Relaxed structures from a DFT study of Si vacancy in LaSi2 (I41/amd)

They can include metastable forms and reference structures, such as a clean host or a free molecule. Learned potentials proposed many of the starting structures, and made any amorphous part.

A periodic cell (La32Si63), relaxed in r2SCAN:
95
Lattice="8.7528 -8.7528 0 -8.7528 -8.7528 0 0 0 -13.6957" pbc="T T T"
La 2.186 -15.314 -13.686
La -2.188 -10.915 -13.687
La 2.19 -10.945 -13.685
La -2.188 -6.592 -13.687
La 2.19 -6.561 -13.685
La 2.186 -2.192 -13.686
Si -4.37 -13.12 -12.526
Si -0.006 -13.12 -12.527
Si -4.411 -8.753 -12.518
Si 0.034 -8.754 -12.518
Si 4.381 -8.754 -12.527
Si 8.748 -8.753 -12.527
Si -4.37 -4.387 -12.526
Si -0.006 -4.387 -12.526
Si -0.006 -15.313 -11.444
Si -4.375 -10.928 -11.441
Si -0.001 -10.929 -11.441
Si 4.382 -10.946 -11.444
Si -4.375 -6.578 -11.441
Si -0.001 -6.579 -11.441
Si 4.382 -6.56 -11.444
Si -0.006 -2.194 -11.444
La -2.188 -13.131 -10.275
La 2.188 -13.13 -10.271
La -6.585 -8.754 -10.255
La -2.188 -8.754 -10.276
La 2.208 -8.754 -10.255
La 6.565 -8.754 -10.272
La -2.188 -4.376 -10.275
La 2.188 -4.377 -10.271
Si -0.007 -15.316 -9.104
Si -4.385 -10.94 -9.104
Si 0.009 -10.939 -9.104
Si 4.383 -10.944 -9.104
Si -4.385 -6.568 -9.104
Si 0.009 -6.568 -9.104
Si 4.383 -6.563 -9.104
Si -0.007 -2.191 -9.104
Si 2.177 -15.314 -8.015
Si -2.188 -10.956 -8.037
Si 2.2 -10.946 -8.015
Si -2.188 -6.551 -8.037
Si 2.2 -6.561 -8.014
Si 6.564 -6.566 -8.008
Si -2.188 -2.188 -8.008
Si 2.176 -2.193 -8.015
La -4.375 -13.127 -6.856
La -0.002 -13.127 -6.856
La -4.376 -8.754 -6.855
La 0 -8.754 -6.855
La -4.374 -4.38 -6.856
La -0.002 -4.38 -6.856
La 4.385 -8.754 -6.844
La 8.744 -8.754 -6.844
Si -2.188 -15.292 -5.67
Si 2.182 -15.318 -5.678
Si 2.195 -10.942 -5.678
Si -2.188 -10.848 -5.697
Si -2.188 -6.659 -5.697
Si 2.195 -6.566 -5.678
Si -2.189 -2.214 -5.67
Si 2.181 -2.189 -5.678
Si -2.188 -13.074 -4.618
Si 2.188 -13.13 -4.59
Si -6.576 -8.754 -4.583
Si 2.199 -8.754 -4.583
Si 6.564 -8.753 -4.593
Si -2.188 -4.433 -4.618
Si 2.188 -4.377 -4.59
Si -2.189 -8.753 -4.505
La -0.002 -15.308 -3.419
La 4.378 -10.952 -3.419
La -4.398 -10.932 -3.437
La 0.021 -10.933 -3.437
La -4.397 -6.574 -3.437
La 0.021 -6.575 -3.437
La 4.378 -6.555 -3.419
La -0.002 -2.199 -3.419
Si -2.188 -13.054 -2.273
Si 2.188 -13.13 -2.253
Si 6.565 -8.754 -2.255
Si -2.188 -4.454 -2.274
Si 2.188 -4.377 -2.252
Si -6.513 -8.753 -2.246
Si 2.136 -8.753 -2.245
Si -4.375 -13.119 -1.165
Si -0.002 -13.12 -1.165
Si -8.716 -8.753 -1.166
Si -4.298 -8.753 -1.158
Si -0.078 -8.754 -1.157
Si 4.341 -8.753 -1.166
Si -4.375 -4.387 -1.165
Si -0.002 -4.388 -1.165
La -2.188 -15.308 -0.015
La -2.188 -2.199 -0.015
